Relaxed surfaces of MgIn2N2 (R-3m)

Miller indices refer to the conventional cell with roughly a = 3.3 Å, c = 23.3 Å. A slab's termination, or an adsorbate's site, needn't be the most stable one. Unless it was free, the lattice is the bulk crystal's, which may come from another functional.

A (10-14) slab (12 In, 6 Mg and 12 N atoms), relaxed in r2SCAN:
30
Lattice="3.3054 0 0 0 8.5885 0 0 0 28.4106" pbc="T T F"
In 0 3.029 7.306
N 1.653 4.418 7.589
Mg 0 6.061 7.968
In 0 0.307 8.235
N 1.653 7.501 8.16
In 1.653 4.235 9.837
N 0 5.656 10.14
Mg 1.653 7.328 10.351
N 0 0.306 10.567
In 1.653 1.697 10.939
In 0 5.559 12.348
N 1.653 7.008 12.659
Mg 0 0 12.927
N 1.653 1.576 13.18
In 0 3.015 13.522
In 1.653 6.846 14.889
N 0 8.284 15.23
Mg 1.653 1.272 15.483
N 0 2.853 15.752
In 1.653 4.302 16.063
In 0 8.163 17.472
N 1.653 0.966 17.844
Mg 0 2.532 18.06
N 1.653 4.204 18.27
In 0 5.625 18.574
In 1.653 0.966 20.175
N 0 2.359 20.251
Mg 1.653 3.799 20.442
N 0 5.443 20.822
In 1.653 6.832 21.105
